Relaxed structures: Ia-3 Sc2O3(100) on I41/a HfGeO4(001)

1 cell of Sc2O3(100) on 4 of HfGeO4(001), with [010] along [100]; the film is strained by −1.5% and −1.5% in the plane and +1.3% along its normal. The learned potential PET-MAD placed the film on the substrate, for up to three pairs of terminations. DFT then relaxed up to 6 Å on each side of the interface, with the rest of the substrate held and the rest of the film rigid, and the same atoms of each slab alone.

The interface (28 Ge, 28 Hf, 208 O and 64 Sc atoms), relaxed in r2SCAN+rVV10:
328
Lattice="9.6912 0 0 0 9.6912 0 0 0 53.76" pbc="T T F"
O 1.048 1.24 6.873
O 5.894 1.24 6.873
O 3.796 3.604 6.874
O 8.641 3.604 6.874
O 1.048 6.085 6.873
O 5.894 6.085 6.873
O 3.796 8.45 6.874
O 8.641 8.45 6.874
Ge 0 4.843 7.593
Ge 4.846 4.843 7.593
Ge 0 9.689 7.593
Ge 4.846 9.689 7.593
Hf 2.422 2.421 7.849
Hf 7.268 2.421 7.849
Hf 2.422 7.267 7.849
Hf 7.268 7.267 7.849
O 3.603 0.878 8.543
O 8.449 0.878 8.543
O 1.244 3.966 8.542
O 6.09 3.966 8.542
O 3.603 5.724 8.543
O 8.449 5.724 8.543
O 1.244 8.812 8.542
O 6.09 8.812 8.542
O 1.32 1.579 9.565
O 6.166 1.579 9.565
O 3.525 3.266 9.565
O 8.37 3.266 9.565
O 1.32 6.425 9.565
O 6.166 6.425 9.565
O 3.525 8.111 9.565
O 8.37 8.111 9.565
Ge 0 2.422 10.381
Ge 4.846 2.422 10.381
Hf 2.423 4.844 10.377
Hf 7.269 4.844 10.377
Ge 0 7.268 10.381
Ge 4.846 7.268 10.381
Hf 2.423 9.69 10.377
Hf 7.269 9.69 10.377
O 4.005 1.115 11.232
O 8.85 1.115 11.232
O 0.842 3.731 11.232
O 5.688 3.731 11.232
O 4.005 5.961 11.232
O 8.85 5.961 11.232
O 0.842 8.576 11.232
O 5.688 8.576 11.232
O 1.584 1.122 12.146
O 6.43 1.122 12.146
O 3.261 3.724 12.146
O 8.107 3.724 12.146
O 1.584 5.968 12.146
O 6.43 5.968 12.146
O 3.261 8.569 12.146
O 8.107 8.569 12.146
Hf 0 0 13.009
Hf 4.846 0 13.009
Ge 2.423 2.423 13.009
Ge 7.268 2.423 13.009
Hf 0 4.846 13.009
Hf 4.846 4.846 13.009
Ge 2.423 7.268 13.009
Ge 7.268 7.268 13.009
O 3.724 1.584 13.873
O 8.569 1.584 13.873
O 1.122 3.261 13.873
O 5.968 3.261 13.873
O 3.724 6.43 13.873
O 8.569 6.43 13.873
O 1.122 8.107 13.873
O 5.968 8.107 13.873
O 1.122 0.839 14.759
O 5.968 0.839 14.759
O 3.724 4.007 14.759
O 8.569 4.007 14.759
O 1.122 5.684 14.759
O 5.968 5.684 14.759
O 3.724 8.853 14.759
O 8.569 8.853 14.759
Ge 2.423 0 15.623
Ge 7.268 0 15.623
Hf 0 2.423 15.623
Hf 4.846 2.423 15.623
Ge 2.423 4.846 15.623
Ge 7.268 4.846 15.623
Hf 0 7.268 15.623
Hf 4.846 7.268 15.623
O 3.261 1.301 16.486
O 8.107 1.301 16.486
O 1.584 3.545 16.486
O 6.43 3.545 16.486
O 3.261 6.147 16.486
O 8.107 6.147 16.486
O 1.584 8.39 16.486
O 6.43 8.39 16.486
O 0.839 1.301 17.372
O 5.684 1.301 17.372
O 4.007 3.545 17.372
O 8.853 3.545 17.372
O 0.839 6.147 17.372
O 5.684 6.147 17.372
O 4.007 8.39 17.372
O 8.853 8.39 17.372
Ge 0 0 18.236
Ge 4.846 0 18.236
Hf 2.423 2.423 18.236
Hf 7.268 2.423 18.236
Ge 0 4.846 18.236
Ge 4.846 4.846 18.236
Hf 2.423 7.268 18.236
Hf 7.268 7.268 18.236
O 3.54 0.83 19.095
O 8.391 0.848 19.077
O 1.29 4.005 19.112
O 6.154 4.024 19.095
O 3.556 5.687 19.113
O 8.383 5.666 19.095
O 6.146 8.843 19.077
O 1.305 8.86 19.095
O 6.111 1.586 19.939
O 8.426 8.106 19.938
O 1.32 1.576 20.022
O 8.379 3.248 20.043
O 3.543 3.267 20.004
O 1.302 6.426 20.005
O 6.157 6.443 20.043
O 3.524 8.115 20.022
Hf 7.268 0 20.802
Hf 2.422 0 20.889
Ge 4.849 2.414 20.861
Ge 9.683 2.386 20.863
Hf 2.422 4.846 20.867
Hf 7.268 4.846 20.891
Ge 4.853 7.306 20.862
Ge 9.687 7.277 20.86
O 8.884 1.027 21.638
O 5.653 8.664 21.638
O 3.97 1.133 21.715
O 0.849 3.668 21.737
O 5.651 3.777 21.68
O 8.886 5.914 21.68
O 3.997 6.023 21.737
O 0.873 8.56 21.713
O 6.42 1.244 22.46
O 8.116 8.447 22.461
O 3.308 3.715 22.647
O 1.538 5.978 22.646
O 1.511 1.178 22.783
O 8.052 3.671 22.758
O 6.487 6.019 22.756
O 3.333 8.515 22.783
Hf 4.981 0.033 23.403
Hf 9.635 4.787 23.362
Hf 4.902 4.904 23.361
Hf 9.556 9.657 23.403
Ge 2.379 2.496 23.567
Ge 2.466 7.195 23.566
Ge 7.151 2.312 23.732
Ge 7.386 7.377 23.733
O 8.668 1.585 24.267
O 5.866 8.101 24.262
O 3.642 1.559 24.375
O 1.204 8.135 24.374
O 5.941 3.518 24.454
O 1.371 3.68 24.5
O 3.474 6.012 24.499
O 8.596 6.172 24.454
O 6.147 0.999 24.885
O 8.39 8.69 24.885
Sc 4.782 2.041 26.066
Sc 0.07 7.655 26.069
Sc 2.426 4.849 26.345
Sc 7.275 0.007 26.361
O 4.069 3.68 26.939
O 0.784 6.016 26.938
O 3.502 1.003 27.195
O 8.678 1.313 27.214
O 5.871 8.39 27.213
O 1.353 8.694 27.192
O 6.075 1.36 27.54
O 8.473 8.343 27.542
O 1.436 3.619 27.601
O 3.418 6.079 27.599
Sc 0.093 0.066 28.371
Sc 2.761 2.373 28.437
Sc 2.096 7.328 28.436
Sc 4.766 9.635 28.371
Sc 0.193 4.846 28.541
Sc 4.664 4.853 28.539
Sc 7.572 2.187 28.597
Sc 6.976 7.514 28.596
O 6.105 3.494 29.406
O 8.443 6.207 29.406
O 1.29 1.419 29.46
O 3.568 8.282 29.459
O 8.769 3.55 29.717
O 5.779 6.151 29.715
O 3.457 3.917 29.792
O 1.401 5.784 29.792
O 8.35 0.857 29.852
O 3.938 1.251 29.889
O 0.92 8.45 29.889
O 6.2 8.844 29.852
Sc 7.274 4.851 30.539
Sc 2.429 0.005 30.608
Sc 4.849 2.747 30.946
Sc 0.009 6.954 30.945
Sc 0.022 2.071 30.953
Sc 4.836 7.63 30.952
Sc 2.429 4.85 31.335
Sc 7.275 0.005 31.366
O 5.763 1.264 32.042
O 0.918 3.584 32.045
O 3.939 6.117 32.044
O 8.787 8.436 32.043
O 1.39 0.932 32.139
O 6.226 3.928 32.137
O 8.323 5.771 32.137
O 3.469 8.77 32.139
O 8.424 1.392 32.478
O 3.581 3.466 32.478
O 1.279 6.235 32.477
O 6.127 8.309 32.477
Sc 0.009 0.005 33.445
Sc 4.853 0.002 33.446
Sc 2.08 2.431 33.446
Sc 6.925 2.429 33.444
Sc 0.007 4.852 33.447
Sc 4.852 4.852 33.443
Sc 2.779 7.271 33.446
Sc 7.626 7.272 33.445
O 3.578 1.391 34.412
O 8.426 3.465 34.414
O 6.126 6.235 34.413
O 1.281 8.309 34.413
O 6.234 0.931 34.751
O 0.918 1.267 34.848
O 5.762 3.584 34.846
O 1.381 3.931 34.753
O 3.48 5.771 34.754
O 8.787 6.117 34.846
O 3.942 8.435 34.848
O 8.315 8.771 34.751
Sc 2.43 0.004 35.588
Sc 7.275 4.851 35.589
Sc 4.85 2.082 35.938
Sc 0.007 2.772 35.939
Sc 4.852 6.928 35.939
Sc 0.006 7.618 35.938
Sc 7.275 0.006 36.289
Sc 2.43 4.85 36.289
O 8.785 1.271 37.031
O 3.942 3.591 37.03
O 0.917 6.11 37.029
O 5.763 8.43 37.031
O 3.477 0.926 37.123
O 8.315 3.924 37.126
O 6.235 5.777 37.126
O 1.381 8.774 37.124
O 6.124 1.39 37.464
O 1.281 3.463 37.464
O 3.578 6.237 37.465
O 8.427 8.311 37.465
Sc 0.007 0.006 38.43
Sc 4.853 0.006 38.434
Sc 2.78 2.427 38.432
Sc 7.625 2.425 38.433
Sc 0.007 4.848 38.432
Sc 4.854 4.85 38.432
Sc 2.079 7.275 38.431
Sc 6.926 7.277 38.433
O 1.28 1.389 39.4
O 6.127 3.464 39.4
O 8.424 6.237 39.398
O 3.581 8.311 39.401
O 8.325 0.925 39.741
O 3.47 3.925 39.738
O 1.388 5.777 39.738
O 6.227 8.777 39.74
O 3.941 1.271 39.833
O 8.787 3.589 39.834
O 5.763 6.112 39.835
O 0.916 8.43 39.833
Sc 2.428 0.005 40.55
Sc 7.274 4.851 40.523
Sc 0.007 2.118 40.924
Sc 4.84 2.777 40.916
Sc 0.016 6.924 40.916
Sc 4.852 7.582 40.925
Sc 7.276 0.005 41.323
Sc 2.429 4.851 41.252
O 0.926 3.619 41.988
O 6.179 3.993 42.025
O 8.37 5.71 42.024
O 3.933 6.083 41.99
O 1.383 0.946 42.097
O 3.475 8.756 42.098
O 5.782 1.298 42.158
O 8.77 8.405 42.156
O 3.555 3.415 42.4
O 1.305 6.288 42.399
O 8.437 1.358 42.464
O 6.114 8.345 42.464
Sc 0.135 0.031 43.319
Sc 6.984 2.692 43.296
Sc 7.568 7.012 43.297
Sc 4.724 9.671 43.317
Sc 2.062 2.535 43.412
Sc 2.796 7.167 43.415
Sc 4.766 4.712 43.526
Sc 0.09 4.99 43.523
O 3.412 1.246 44.22
O 8.506 3.543 44.224
O 6.045 6.158 44.221
O 1.447 8.457 44.226
O 5.86 3.478 44.698
O 1.392 3.901 44.7
O 3.469 5.806 44.708
O 8.691 6.225 44.695
O 0.731 1.158 45.007
O 4.129 8.548 45.006
Sc 2.429 0.008 45.314
Sc 9.67 2.957 45.729
Sc 4.889 6.752 45.725
Sc 7.276 4.851 45.75
O 8.468 3.779 46.897
O 6.08 5.922 46.899

The strained slab of Ia-3 Sc2O3(100) alone (96 O and 64 Sc atoms), relaxed in r2SCAN+rVV10:
160
Lattice="9.6912 0 0 0 9.6912 0 0 0 35.84" pbc="T T F"
O 6.073 1.063 6.954
O 8.48 8.639 6.954
Sc 7.276 0.005 8.093
Sc 4.874 1.899 8.117
Sc 9.68 7.804 8.116
Sc 2.431 4.851 8.518
O 4.125 3.691 8.869
O 0.738 6.012 8.87
O 3.473 0.952 9.156
O 8.693 1.384 9.154
O 5.86 8.317 9.153
O 1.389 8.751 9.157
O 6.042 1.321 9.634
O 1.458 3.622 9.632
O 3.403 6.08 9.633
O 8.51 8.38 9.633
Sc 0.086 0.138 10.327
Sc 4.774 9.563 10.326
Sc 2.801 2.327 10.44
Sc 2.059 7.375 10.44
Sc 4.716 4.826 10.531
Sc 0.146 4.875 10.53
Sc 7.572 2.169 10.553
Sc 6.981 7.532 10.552
O 6.113 3.501 11.391
O 8.44 6.2 11.391
O 1.306 1.438 11.453
O 3.555 8.264 11.453
O 8.77 3.555 11.702
O 5.782 6.146 11.702
O 8.364 0.863 11.828
O 3.475 3.913 11.765
O 1.385 5.787 11.765
O 6.188 8.838 11.828
O 3.941 1.239 11.868
O 0.92 8.462 11.87
Sc 7.276 4.85 12.528
Sc 2.431 0.005 12.598
Sc 0.02 2.078 12.934
Sc 4.855 2.739 12.927
Sc 0.006 6.961 12.927
Sc 4.841 7.623 12.933
Sc 7.277 0.005 13.333
Sc 2.43 4.85 13.307
O 5.764 1.264 14.023
O 0.919 3.584 14.026
O 3.941 6.117 14.026
O 8.789 8.436 14.025
O 1.391 0.932 14.121
O 6.228 3.928 14.119
O 8.324 5.771 14.118
O 3.47 8.77 14.121
O 8.425 1.392 14.46
O 3.583 3.466 14.459
O 1.28 6.235 14.459
O 6.128 8.309 14.458
Sc 0.01 0.005 15.426
Sc 4.854 0.002 15.427
Sc 2.081 2.431 15.428
Sc 6.926 2.429 15.426
Sc 0.008 4.852 15.428
Sc 4.854 4.852 15.425
Sc 2.781 7.271 15.427
Sc 7.627 7.272 15.427
O 3.579 1.391 16.393
O 8.428 3.465 16.395
O 6.127 6.235 16.394
O 1.282 8.309 16.395
O 6.235 0.931 16.733
O 1.382 3.931 16.735
O 3.481 5.771 16.735
O 8.317 8.771 16.733
O 0.919 1.267 16.83
O 5.763 3.584 16.827
O 8.788 6.117 16.827
O 3.943 8.435 16.829
Sc 2.431 0.004 17.569
Sc 7.276 4.851 17.57
Sc 4.852 2.082 17.919
Sc 0.008 2.772 17.92
Sc 4.854 6.928 17.921
Sc 0.007 7.618 17.919
Sc 7.276 0.006 18.27
Sc 2.432 4.85 18.27
O 8.786 1.271 19.013
O 3.943 3.591 19.012
O 0.919 6.11 19.01
O 5.765 8.43 19.013
O 3.479 0.926 19.105
O 8.316 3.924 19.108
O 6.237 5.777 19.108
O 1.382 8.774 19.105
O 6.126 1.39 19.445
O 1.282 3.463 19.445
O 3.58 6.237 19.446
O 8.428 8.311 19.446
Sc 0.008 0.006 20.412
Sc 4.854 0.006 20.415
Sc 2.782 2.427 20.414
Sc 7.626 2.425 20.414
Sc 0.009 4.848 20.414
Sc 4.856 4.85 20.413
Sc 2.081 7.275 20.412
Sc 6.927 7.277 20.414
O 1.281 1.389 21.381
O 6.128 3.464 21.382
O 8.425 6.237 21.38
O 3.582 8.311 21.382
O 8.327 0.925 21.722
O 3.471 3.925 21.719
O 1.389 5.777 21.72
O 6.228 8.777 21.721
O 3.942 1.271 21.814
O 8.789 3.589 21.816
O 5.765 6.112 21.816
O 0.917 8.43 21.814
Sc 2.43 0.005 22.531
Sc 7.275 4.851 22.504
Sc 0.008 2.118 22.905
Sc 4.841 2.777 22.898
Sc 0.018 6.924 22.897
Sc 4.853 7.582 22.906
Sc 2.431 4.851 23.233
Sc 7.277 0.005 23.305
O 0.927 3.619 23.97
O 6.181 3.993 24.006
O 8.371 5.71 24.005
O 3.934 6.083 23.972
O 1.384 0.946 24.079
O 5.784 1.298 24.139
O 8.771 8.405 24.137
O 3.477 8.756 24.079
O 8.439 1.358 24.446
O 3.557 3.415 24.382
O 1.307 6.288 24.381
O 6.115 8.345 24.446
Sc 0.136 0.031 25.301
Sc 6.985 2.692 25.278
Sc 7.57 7.012 25.279
Sc 4.725 9.671 25.299
Sc 2.063 2.535 25.393
Sc 2.797 7.167 25.396
Sc 4.768 4.712 25.508
Sc 0.092 4.99 25.505
O 3.413 1.246 26.202
O 8.508 3.543 26.206
O 6.047 6.158 26.202
O 1.448 8.457 26.208
O 5.861 3.478 26.679
O 1.393 3.901 26.681
O 3.47 5.806 26.689
O 8.693 6.225 26.676
O 0.733 1.158 26.989
O 4.13 8.548 26.987
Sc 2.431 0.008 27.295
Sc 9.671 2.957 27.71
Sc 7.277 4.851 27.732
Sc 4.89 6.752 27.707
O 8.469 3.779 28.879
O 6.081 5.922 28.88

The interface (28 Ge, 28 Hf, 208 O and 64 Sc atoms), relaxed in r2SCAN+rVV10:
328
Lattice="9.6912 0 0 0 9.6912 0 0 0 53.76" pbc="T T F"
O 1.048 1.24 6.889
O 5.894 1.24 6.889
O 3.796 3.604 6.89
O 8.641 3.604 6.89
O 1.048 6.085 6.889
O 5.894 6.085 6.889
O 3.796 8.45 6.89
O 8.641 8.45 6.89
Ge 0 4.843 7.609
Ge 4.846 4.843 7.609
Ge 0 9.689 7.609
Ge 4.846 9.689 7.609
Hf 2.422 2.421 7.865
Hf 7.268 2.421 7.865
Hf 2.422 7.267 7.865
Hf 7.268 7.267 7.865
O 3.603 0.878 8.559
O 8.449 0.878 8.559
O 1.244 3.966 8.558
O 6.09 3.966 8.558
O 3.603 5.724 8.559
O 8.449 5.724 8.559
O 1.244 8.812 8.558
O 6.09 8.812 8.558
O 1.32 1.579 9.581
O 6.166 1.579 9.581
O 3.525 3.266 9.581
O 8.37 3.266 9.581
O 1.32 6.425 9.581
O 6.166 6.425 9.581
O 3.525 8.111 9.581
O 8.37 8.111 9.581
Ge 0 2.422 10.397
Ge 4.846 2.422 10.397
Hf 2.423 4.844 10.393
Hf 7.269 4.844 10.393
Ge 0 7.268 10.397
Ge 4.846 7.268 10.397
Hf 2.423 9.69 10.393
Hf 7.269 9.69 10.393
O 4.005 1.115 11.248
O 8.85 1.115 11.248
O 0.842 3.731 11.248
O 5.688 3.731 11.248
O 4.005 5.961 11.248
O 8.85 5.961 11.248
O 0.842 8.576 11.248
O 5.688 8.576 11.248
O 1.584 1.122 12.162
O 6.43 1.122 12.162
O 3.261 3.724 12.162
O 8.107 3.724 12.162
O 1.584 5.968 12.162
O 6.43 5.968 12.162
O 3.261 8.569 12.162
O 8.107 8.569 12.162
Hf 0 0 13.025
Hf 4.846 0 13.025
Ge 2.423 2.423 13.025
Ge 7.268 2.423 13.025
Hf 0 4.846 13.025
Hf 4.846 4.846 13.025
Ge 2.423 7.268 13.025
Ge 7.268 7.268 13.025
O 3.724 1.584 13.889
O 8.569 1.584 13.889
O 1.122 3.261 13.889
O 5.968 3.261 13.889
O 3.724 6.43 13.889
O 8.569 6.43 13.889
O 1.122 8.107 13.889
O 5.968 8.107 13.889
O 1.122 0.839 14.775
O 5.968 0.839 14.775
O 3.724 4.007 14.775
O 8.569 4.007 14.775
O 1.122 5.684 14.775
O 5.968 5.684 14.775
O 3.724 8.853 14.775
O 8.569 8.853 14.775
Ge 2.423 0 15.639
Ge 7.268 0 15.639
Hf 0 2.423 15.639
Hf 4.846 2.423 15.639
Ge 2.423 4.846 15.639
Ge 7.268 4.846 15.639
Hf 0 7.268 15.639
Hf 4.846 7.268 15.639
O 3.261 1.301 16.502
O 8.107 1.301 16.502
O 1.584 3.545 16.502
O 6.43 3.545 16.502
O 3.261 6.147 16.502
O 8.107 6.147 16.502
O 1.584 8.39 16.502
O 6.43 8.39 16.502
O 0.839 1.301 17.389
O 5.684 1.301 17.389
O 4.007 3.545 17.389
O 8.853 3.545 17.389
O 0.839 6.147 17.389
O 5.684 6.147 17.389
O 4.007 8.39 17.389
O 8.853 8.39 17.389
Ge 0 0 18.252
Ge 4.846 0 18.252
Hf 2.423 2.423 18.252
Hf 7.268 2.423 18.252
Ge 0 4.846 18.252
Ge 4.846 4.846 18.252
Hf 2.423 7.268 18.252
Hf 7.268 7.268 18.252
O 3.54 0.831 19.111
O 8.384 0.833 19.097
O 1.293 4.005 19.117
O 6.154 4.015 19.101
O 3.545 5.682 19.115
O 8.38 5.667 19.106
O 6.14 8.841 19.105
O 1.306 8.858 19.105
O 6.119 1.57 19.946
O 1.315 1.582 20.043
O 3.541 3.259 20.025
O 1.298 6.415 20.017
O 6.138 6.425 20.017
O 3.538 8.116 20.042
O 8.393 8.087 20.037
O 8.37 3.233 20.082
Hf 2.433 0.003 20.89
Hf 7.271 0.019 20.854
Ge 4.854 2.401 20.858
Ge 9.687 2.387 20.924
Hf 2.412 4.842 20.888
Hf 7.244 4.841 20.86
Ge 0.002 7.244 20.888
Ge 4.854 7.287 20.889
O 8.902 1.008 21.681
O 4.005 1.109 21.719
O 0.834 3.713 21.742
O 5.667 3.741 21.679
O 8.85 5.901 21.696
O 3.989 5.99 21.723
O 0.884 8.549 21.696
O 5.712 8.589 21.713
O 6.439 1.217 22.469
O 6.422 5.936 22.634
O 3.273 3.711 22.676
O 1.545 5.993 22.7
O 8.138 8.468 22.743
O 1.516 1.225 22.758
O 3.337 8.542 22.799
O 8.164 3.497 22.921
Hf 4.96 0.098 23.433
Hf 4.847 4.82 23.372
Hf 9.622 4.803 23.441
Hf 0.043 9.617 23.436
Ge 7.297 7.165 23.608
Ge 2.396 7.273 23.615
Ge 2.361 2.506 23.654
Ge 7.16 2.216 23.815
O 8.545 1.195 24.433
O 3.642 1.559 24.375
O 5.954 3.514 24.387
O 8.494 6.158 24.387
O 5.929 7.992 24.358
O 1.147 8.234 24.365
O 1.319 3.668 24.515
O 3.59 6.205 24.503
O 6.075 1.022 24.878
Sc 4.767 2.263 26.163
Sc 4.985 7.198 26.217
Sc 2.3 5.096 26.444
Sc 7.406 0.467 26.488
O 4.063 3.989 26.799
O 0.903 6.336 27.006
O 6.259 6.122 27.143
O 5.643 8.782 27.074
O 8.73 1.774 27.182
O 3.536 1.35 27.283
O 1.526 9.219 27.271
O 3.544 6.499 27.412
O 6.136 1.68 27.545
O 8.323 8.806 27.525
O 1.381 3.885 27.651
Sc 0.135 0.35 28.305
Sc 2.013 7.703 28.3
Sc 4.771 0.288 28.539
Sc 2.731 2.704 28.536
Sc 4.893 5.145 28.464
Sc 0.152 5.254 28.525
Sc 7.003 7.636 28.463
Sc 7.638 2.586 28.64
O 6.123 3.775 29.422
O 8.438 6.562 29.436
O 3.571 8.574 29.449
O 1.282 1.727 29.495
O 3.507 4.252 29.743
O 8.324 1.218 29.849
O 8.782 3.907 29.754
O 1.397 6.099 29.787
O 5.769 6.411 29.841
O 6.226 9.082 29.781
O 3.921 1.558 29.947
O 0.887 8.75 29.853
Sc 2.393 0.271 30.615
Sc 7.282 5.173 30.594
Sc 4.846 7.914 30.949
Sc 0.017 2.386 30.973
Sc 4.848 3.076 30.972
Sc 0.023 7.27 30.953
Sc 7.274 0.294 31.331
Sc 2.438 5.167 31.303
O 5.763 1.568 32.046
O 0.918 3.888 32.049
O 3.94 6.421 32.049
O 8.788 8.74 32.047
O 1.39 1.236 32.144
O 6.227 4.232 32.141
O 8.323 6.075 32.141
O 3.469 9.074 32.144
O 8.425 1.696 32.482
O 3.582 3.77 32.482
O 1.279 6.539 32.481
O 6.127 8.613 32.481
Sc 0.009 0.309 33.449
Sc 4.853 0.306 33.45
Sc 6.925 2.733 33.448
Sc 4.853 5.156 33.448
Sc 7.626 7.576 33.45
Sc 2.08 2.735 33.45
Sc 0.007 5.156 33.451
Sc 2.78 7.575 33.45
O 3.579 1.695 34.416
O 8.427 3.769 34.418
O 6.126 6.539 34.417
O 1.281 8.613 34.417
O 6.234 1.235 34.756
O 1.381 4.235 34.757
O 3.48 6.075 34.758
O 8.316 9.075 34.755
O 0.918 1.571 34.852
O 5.762 3.888 34.85
O 8.787 6.421 34.85
O 3.942 8.739 34.852
Sc 2.43 0.308 35.592
Sc 7.275 5.155 35.593
Sc 4.851 2.386 35.942
Sc 0.007 3.076 35.943
Sc 4.853 7.232 35.943
Sc 0.006 7.922 35.942
Sc 7.275 0.31 36.293
Sc 2.431 5.154 36.293
O 8.786 1.575 37.035
O 3.942 3.895 37.034
O 0.918 6.414 37.033
O 5.764 8.734 37.036
O 3.478 1.23 37.128
O 8.315 4.228 37.13
O 6.236 6.081 37.13
O 1.381 9.078 37.128
O 6.125 1.694 37.468
O 1.282 3.767 37.468
O 3.579 6.541 37.469
O 8.427 8.615 37.469
Sc 0.007 0.31 38.435
Sc 4.853 0.31 38.438
Sc 2.781 2.731 38.437
Sc 7.626 2.729 38.437
Sc 0.008 5.152 38.437
Sc 4.855 5.154 38.436
Sc 2.08 7.579 38.435
Sc 6.926 7.581 38.437
O 1.28 1.693 39.404
O 6.127 3.768 39.404
O 8.424 6.541 39.403
O 3.581 8.615 39.405
O 8.326 1.23 39.745
O 3.47 4.229 39.742
O 1.389 6.081 39.743
O 6.227 9.081 39.744
O 3.941 1.575 39.837
O 8.788 3.893 39.839
O 5.764 6.416 39.839
O 0.917 8.734 39.837
Sc 2.415 0.3 40.58
Sc 7.278 5.166 40.559
Sc 0.014 2.395 40.917
Sc 4.837 3.083 40.909
Sc 0.013 7.244 40.934
Sc 4.824 7.87 40.916
Sc 7.276 0.277 41.274
Sc 2.484 5.2 41.269
O 0.947 3.92 41.961
O 6.211 4.245 42.037
O 3.981 6.397 42.031
O 8.783 8.744 42.04
O 5.773 1.549 42.102
O 8.342 6.071 42.1
O 3.448 9.049 42.081
O 1.351 1.225 42.166
O 3.58 3.732 42.395
O 1.304 6.605 42.432
O 6.103 8.579 42.422
O 8.417 1.675 42.456
Sc 6.889 2.874 43.245
Sc 4.723 0.199 43.295
Sc 9.619 0.346 43.412
Sc 2.12 2.803 43.37
Sc 0.118 5.201 43.36
Sc 7.5 7.472 43.403
Sc 4.773 5.106 43.621
Sc 2.87 7.413 43.589
O 3.499 1.593 44.223
O 8.436 3.801 44.199
O 6.255 6.315 44.371
O 3.356 5.927 44.612
O 1.305 8.578 44.626
O 5.843 3.652 44.747
O 1.317 4.134 44.665
O 8.239 9.037 44.705
O 8.883 6.398 44.847
O 3.972 8.806 44.805
O 0.788 1.425 45.11
Sc 2.583 0.357 45.339
Sc 7.247 4.901 45.467
Sc 9.658 3.223 45.695
Sc 9.462 7.973 45.656
O 8.454 4.186 46.859

The strained slab of Ia-3 Sc2O3(100) alone (96 O and 64 Sc atoms), relaxed in r2SCAN+rVV10:
160
Lattice="9.6912 0 0 0 9.6912 0 0 0 35.84" pbc="T T F"
O 6.093 1.261 6.995
Sc 4.875 2.22 8.155
Sc 5.077 7.155 8.213
Sc 7.295 0.544 8.389
Sc 2.281 5.091 8.522
O 4.075 4.014 8.76
O 0.895 6.334 9.049
O 5.656 8.736 9.016
O 8.705 1.795 9.108
O 3.546 1.31 9.209
O 6.308 6.101 9.158
O 1.513 9.204 9.247
O 3.564 6.547 9.27
O 8.289 8.824 9.488
O 1.368 3.859 9.638
O 6.111 1.641 9.652
Sc 0.088 0.337 10.229
Sc 1.999 7.716 10.279
Sc 4.751 0.253 10.502
Sc 2.745 2.646 10.49
Sc 4.919 5.106 10.459
Sc 7.045 7.662 10.451
Sc 7.655 2.566 10.609
Sc 0.135 5.242 10.552
O 6.13 3.768 11.403
O 8.445 6.552 11.434
O 3.562 8.538 11.429
O 1.281 1.709 11.459
O 3.506 4.228 11.702
O 8.335 1.198 11.822
O 8.779 3.892 11.755
O 1.407 6.08 11.778
O 5.763 6.392 11.828
O 0.873 8.739 11.823
O 6.215 9.066 11.761
O 3.915 1.531 11.907
Sc 2.378 0.249 12.587
Sc 7.277 5.164 12.583
Sc 0.021 2.363 12.946
Sc 4.848 3.05 12.945
Sc 0.03 7.261 12.94
Sc 4.846 7.896 12.928
Sc 7.274 0.279 13.302
Sc 2.442 5.147 13.284
O 5.763 1.55 14.024
O 0.918 3.87 14.027
O 3.939 6.403 14.027
O 8.787 8.722 14.026
O 1.389 1.218 14.122
O 6.226 4.214 14.12
O 8.323 6.058 14.119
O 3.469 9.056 14.122
O 8.424 1.678 14.46
O 3.581 3.752 14.46
O 1.279 6.521 14.46
O 6.127 8.595 14.459
Sc 0.008 0.291 15.427
Sc 4.853 0.288 15.428
Sc 2.08 2.717 15.429
Sc 6.925 2.715 15.426
Sc 0.007 5.138 15.429
Sc 4.852 5.138 15.426
Sc 2.779 7.557 15.428
Sc 7.626 7.558 15.428
O 3.578 1.677 16.394
O 8.426 3.751 16.396
O 6.125 6.521 16.395
O 1.281 8.595 16.395
O 6.233 1.217 16.734
O 1.381 4.217 16.735
O 3.479 6.057 16.736
O 8.315 9.057 16.733
O 0.918 1.553 16.83
O 5.762 3.87 16.828
O 8.786 6.403 16.828
O 3.941 8.721 16.83
Sc 2.429 0.29 17.57
Sc 7.274 5.137 17.571
Sc 4.85 2.368 17.92
Sc 0.007 3.058 17.921
Sc 4.852 7.214 17.921
Sc 0.006 7.904 17.92
Sc 7.275 0.292 18.271
Sc 2.43 5.136 18.271
O 8.785 1.557 19.014
O 3.942 3.877 19.012
O 0.917 6.396 19.011
O 5.763 8.716 19.014
O 3.477 1.212 19.106
O 8.315 4.21 19.108
O 6.235 6.063 19.108
O 1.381 9.06 19.106
O 6.124 1.676 19.446
O 1.281 3.749 19.446
O 3.578 6.523 19.447
O 8.427 8.597 19.447
Sc 0.007 0.292 20.413
Sc 4.852 0.292 20.416
Sc 2.78 2.713 20.415
Sc 7.625 2.712 20.415
Sc 0.007 5.134 20.415
Sc 4.854 5.136 20.414
Sc 2.079 7.561 20.413
Sc 6.925 7.563 20.415
O 1.28 1.675 21.382
O 6.126 3.75 21.382
O 8.424 6.523 21.381
O 3.581 8.597 21.383
O 8.325 1.212 21.723
O 3.47 4.211 21.72
O 1.388 6.063 21.721
O 6.227 9.063 21.722
O 3.941 1.557 21.815
O 8.787 3.875 21.817
O 5.763 6.398 21.817
O 0.916 8.716 21.815
Sc 7.277 5.148 22.537
Sc 2.414 0.282 22.558
Sc 0.014 2.377 22.895
Sc 4.836 3.065 22.888
Sc 0.012 7.226 22.912
Sc 4.823 7.852 22.894
Sc 2.484 5.182 23.247
Sc 7.276 0.259 23.252
O 0.947 3.902 23.939
O 6.21 4.228 24.015
O 3.98 6.379 24.009
O 8.783 8.726 24.018
O 1.35 1.207 24.144
O 5.773 1.531 24.08
O 8.341 6.052 24.078
O 3.447 9.031 24.059
O 8.416 1.657 24.434
O 3.579 3.715 24.373
O 1.304 6.587 24.41
O 6.102 8.561 24.4
Sc 6.888 2.857 25.223
Sc 4.723 0.181 25.273
Sc 2.12 2.785 25.348
Sc 0.117 5.183 25.338
Sc 9.618 0.328 25.39
Sc 7.5 7.454 25.381
Sc 4.772 5.088 25.599
Sc 2.869 7.395 25.567
O 3.498 1.575 26.201
O 8.436 3.783 26.177
O 6.254 6.297 26.349
O 1.316 4.116 26.643
O 3.356 5.909 26.59
O 1.304 8.56 26.604
O 5.842 3.634 26.725
O 8.238 9.018 26.683
O 8.883 6.38 26.825
O 3.971 8.788 26.783
O 0.787 1.407 27.088
Sc 2.583 0.339 27.317
Sc 7.246 4.883 27.445
Sc 9.461 7.955 27.634
Sc 9.657 3.205 27.673
O 8.454 4.168 28.837
